Relaxed point defects in Al2InP3 (Cmc21)

Each is one defect in a periodic cell, named by the atoms that it adds and removes. Nearby atoms may have rearranged, and its site needn't be the most stable one. Unless it was free, the lattice is the bulk crystal's, which may come from another functional.

One interstitial H atom (Al24HIn12P36, charge +1), loosely relaxed in r2SCAN+rVV10:
73
Lattice="-11.8497 0 0 -5.9248 10.2686 0 0 0 -12.9861" pbc="T T T"
In -5.942 2.259 -12.968
In -11.871 5.683 -12.975
In -5.943 9.091 -12.978
Al -13.856 9.155 -12.98
Al -9.854 9.161 -12.98
P -2.07 2.34 -10.607
P -9.748 2.368 -10.614
P -8.003 5.761 -10.619
P -3.822 5.772 -10.613
P -13.934 9.201 -10.605
P -9.753 9.213 -10.605
P -5.924 2.155 -10.42
P -11.853 5.59 -10.429
P -5.927 8.979 -10.416
In -11.823 1.154 -9.786
Al -13.848 4.549 -9.755
Al -9.848 4.565 -9.758
Al -15.759 7.963 -9.764
Al -7.943 7.961 -9.774
Al -7.932 1.135 -9.742
Al -3.914 1.136 -9.738
In -5.91 4.606 -9.733
In -11.841 8.039 -9.729
P -8.04 1.099 -7.364
P -3.849 1.106 -7.358
P -13.936 4.518 -7.379
P -9.784 4.574 -7.382
P -15.643 7.912 -7.381
P -8.113 7.906 -7.395
P -11.835 1.553 -7.223
P -5.924 4.732 -7.183
P -11.864 8.164 -7.179
H -11.686 0.349 -6.509
In -5.945 2.27 -6.476
Al -9.767 2.425 -6.473
Al -2.079 2.368 -6.452
In -11.875 5.719 -6.464
Al -7.954 5.72 -6.489
Al -3.894 5.709 -6.491
Al -13.857 9.191 -6.459
Al -9.875 9.191 -6.458
In -5.965 8.544 -6.356
P -9.734 2.384 -4.111
P -2.089 2.354 -4.096
P -8.003 5.776 -4.117
P -3.819 5.79 -4.117
P -13.939 9.207 -4.099
P -9.747 9.216 -4.097
P -5.927 2.16 -3.934
P -11.853 5.59 -3.928
P -5.93 8.987 -3.891
In -11.827 1.213 -3.253
Al -7.925 1.138 -3.23
Al -3.926 1.137 -3.226
Al -13.853 4.561 -3.235
Al -9.845 4.573 -3.233
In -5.907 4.608 -3.233
Al -15.75 7.969 -3.216
In -11.841 8.04 -3.226
Al -7.953 7.964 -3.214
P -8.026 1.078 -0.862
P -3.85 1.092 -0.857
P -13.95 4.494 -0.867
P -9.779 4.516 -0.864
P -8.037 7.917 -0.85
P -15.694 7.931 -0.849
P -11.847 1.272 -0.702
P -5.923 4.706 -0.693
P -11.851 8.133 -0.685
Al -9.846 2.311 -0.007
Al -2.006 2.301 -0.003
Al -7.933 5.719 -0.004
Al -3.92 5.723 0

One interstitial H atom (Al24HIn12P36, charge -1), loosely relaxed in r2SCAN+rVV10:
73
Lattice="-11.8497 0 0 -5.9248 10.2686 0 0 0 -12.9861" pbc="T T T"
Al -3.589 5.957 -12.876
Al -13.893 8.745 -12.893
H -14.029 6.963 -12.334
P -9.75 2.338 -10.618
P -2.095 2.334 -10.612
P -8.016 5.742 -10.618
P -13.961 9.175 -10.561
P -9.764 9.186 -10.616
P -11.855 5.545 -10.454
P -3.87 5.755 -10.531
P -5.945 2.124 -10.441
P -5.941 8.977 -10.434
In -11.844 1.168 -9.752
Al -7.947 7.945 -9.756
In -11.861 7.994 -9.75
Al -7.939 1.108 -9.735
Al -3.939 1.114 -9.749
Al -13.866 4.542 -9.743
Al -9.852 4.53 -9.746
In -5.943 4.562 -9.718
Al -15.782 7.95 -9.698
P -8.027 1.054 -7.358
P -3.862 1.071 -7.366
P -13.952 4.477 -7.364
P -9.763 4.478 -7.362
P -8.052 7.882 -7.38
P -15.725 7.921 -7.33
P -11.855 1.275 -7.199
P -5.932 4.67 -7.17
P -11.856 8.099 -7.193
Al -9.844 2.277 -6.481
Al -2.018 2.283 -6.498
In -11.856 5.647 -6.489
Al -7.93 5.698 -6.478
Al -3.93 5.704 -6.494
Al -13.864 9.128 -6.497
Al -9.856 9.133 -6.504
In -5.984 9.094 -6.508
In -5.953 2.229 -6.439
P -9.738 2.316 -4.104
P -2.09 2.329 -4.125
P -7.985 5.742 -4.104
P -3.816 5.761 -4.129
P -13.924 9.168 -4.131
P -9.753 9.194 -4.131
P -5.96 8.994 -3.978
P -5.946 2.143 -3.892
P -11.824 5.54 -3.947
Al -13.841 4.534 -3.259
Al -15.796 7.971 -3.32
In -11.832 7.997 -3.255
Al -7.944 7.952 -3.252
Al -7.933 1.073 -3.171
Al -3.926 1.115 -3.236
In -11.847 1.165 -3.232
Al -9.813 4.511 -3.237
In -5.883 4.605 -3.144
P -15.844 7.999 -0.985
P -3.846 1.074 -0.865
P -9.658 4.424 -0.873
P -13.883 4.478 -0.9
P -8.051 7.881 -0.879
P -8.006 0.869 -0.806
P -11.857 1.292 -0.688
P -11.79 8.056 -0.727
P -5.747 4.755 -0.611
Al -9.779 2.211 -0.021
In -5.983 2.258 -0.026
Al -2.02 2.309 -0.007
In -11.778 5.615 -0.027
Al -7.832 5.678 -0.015
Al -9.848 9.138 -0.013
In -6.011 9.117 0

One interstitial H atom (Al48HIn24P72, atomic moments summing to 0.5 μB), relaxed in r2SCAN+rVV10:
145
Lattice="11.8497 6.8457 -6.4931 11.8497 -6.8457 6.4931 0 -13.6915 -6.4931" pbc="T T T"
P 11.852 -8.115 -10.435
Al 9.846 -9.145 -9.745
Al 13.859 -9.144 -9.742
In 11.852 -5.664 -9.737
P 3.828 -12.623 -7.366
P 8.019 -12.619 -7.367
P 15.686 -12.617 -7.368
P 19.865 -12.62 -7.367
P 9.759 -9.195 -7.37
P 13.95 -9.194 -7.367
P 8.019 -5.774 -7.365
P 15.671 -5.779 -7.368
P 9.753 -2.352 -7.367
P 13.942 -2.35 -7.368
P 11.854 -12.422 -7.193
P 5.927 -8.997 -7.188
P 17.804 -8.981 -7.177
P 11.847 -5.579 -7.188
P 11.849 1.27 -7.189
Al 2.007 -11.391 -6.497
In 5.921 -11.449 -6.501
Al 9.848 -11.392 -6.505
Al 13.861 -11.391 -6.501
In 17.777 -11.437 -6.492
Al 21.692 -11.398 -6.499
Al 3.918 -7.971 -6.497
Al 7.935 -7.97 -6.496
In 11.853 -8.03 -6.488
Al 15.782 -7.976 -6.495
Al 19.831 -7.937 -6.48
In 5.926 -4.607 -6.488
In 17.733 -4.582 -6.472
Al 9.843 -4.548 -6.494
Al 13.851 -4.546 -6.496
In 11.847 -1.181 -6.493
Al 7.93 -1.124 -6.495
Al 15.764 -1.119 -6.496
Al 9.843 2.3 -6.495
Al 13.856 2.301 -6.497
In 11.85 5.665 -6.489
P 3.837 -14.768 -4.118
P 8.021 -14.773 -4.13
P 15.682 -14.767 -4.12
P 19.87 -14.764 -4.118
P 2.096 -11.341 -4.121
P 9.768 -11.34 -4.13
P 13.952 -11.339 -4.126
P 21.608 -11.342 -4.122
P 3.833 -7.92 -4.121
P 8.023 -7.922 -4.12
P 15.68 -7.919 -4.12
P 19.854 -7.923 -4.103
P 9.758 -4.499 -4.119
P 13.944 -4.496 -4.12
P 8.02 -1.074 -4.12
P 15.684 -1.073 -4.12
P 9.759 2.349 -4.12
P 13.946 2.351 -4.122
P 11.854 -14.965 -3.949
P 5.921 -11.536 -3.949
P 17.776 -11.543 -3.943
P 11.847 -8.12 -3.939
P 5.926 -4.696 -3.941
P 17.774 -4.692 -3.933
P 11.851 -1.271 -3.945
Al 9.849 -15.997 -3.261
Al 3.918 -12.571 -3.251
Al 7.937 -12.569 -3.301
Al 15.771 -12.571 -3.251
In 11.86 -12.513 -3.257
Al 2.005 -9.143 -3.251
Al 3.918 -5.723 -3.25
Al 9.845 -2.302 -3.252
Al 13.858 -2.299 -3.25
Al 15.77 1.125 -3.25
Al 13.859 -15.993 -3.249
In 5.93 -15.93 -3.229
In 17.777 -15.932 -3.243
Al 19.784 -12.567 -3.248
In 5.927 -9.085 -3.246
Al 9.842 -9.15 -3.238
Al 13.856 -9.145 -3.249
In 17.763 -9.096 -3.233
Al 21.691 -9.144 -3.25
Al 7.933 -5.725 -3.249
In 11.851 -5.668 -3.243
Al 15.766 -5.724 -3.247
Al 19.783 -5.722 -3.24
In 5.926 -2.244 -3.245
In 17.777 -2.237 -3.239
Al 7.934 1.123 -3.25
In 11.853 1.181 -3.248
P 9.76 -16.054 -0.889
P 13.946 -16.043 -0.875
P 7.964 -12.587 -0.918
P 15.685 -12.62 -0.875
P 9.754 -9.229 -0.864
P 13.943 -9.193 -0.874
P 3.831 -5.77 -0.875
P 8.02 -5.779 -0.874
P 15.679 -5.773 -0.872
P 19.864 -5.771 -0.866
P 9.757 -2.354 -0.878
P 13.944 -2.351 -0.875
P 2.093 -2.349 -0.872
P 21.604 -2.348 -0.868
P 11.851 -19.269 -0.697
P 11.869 -12.418 -0.713
P 5.924 -8.988 -0.697
P 17.771 -9.001 -0.686
P 11.85 -5.585 -0.696
P 5.926 -2.157 -0.697
P 17.774 -2.154 -0.691
In 11.841 -14.867 -0.003
Al 9.843 -11.452 0.015
Al 13.866 -11.388 -0.005
Al 7.943 -7.978 -0.004
In 11.838 -8.04 0
Al 15.766 -7.969 0.001
In 5.928 -4.608 0.005
Al 9.845 -4.552 -0.007
In 17.77 -4.604 0.008
Al 13.854 -4.549 -0.004
In 11.85 -1.183 -0.003
Al 3.921 -1.128 -0.001
Al 7.933 -1.128 -0.011
Al 15.768 -1.123 -0.002
Al 19.779 -1.122 0
H 9.461 -13.443 0.494
P 9.753 -11.332 2.386
P 13.943 -11.342 2.372
P 8.019 -7.917 2.373
P 15.683 -7.921 2.375
P 9.759 -4.501 2.367
P 13.946 -4.497 2.371
P 11.847 -14.962 2.547
P 11.852 -8.116 2.55
P 5.926 -4.689 2.554
P 17.775 -4.694 2.555
In 11.846 -12.511 3.247
Al 13.857 -9.146 3.245
Al 7.932 -5.72 3.244
In 11.853 -5.666 3.248
Al 15.768 -5.724 3.244
Al 9.845 -9.136 3.25
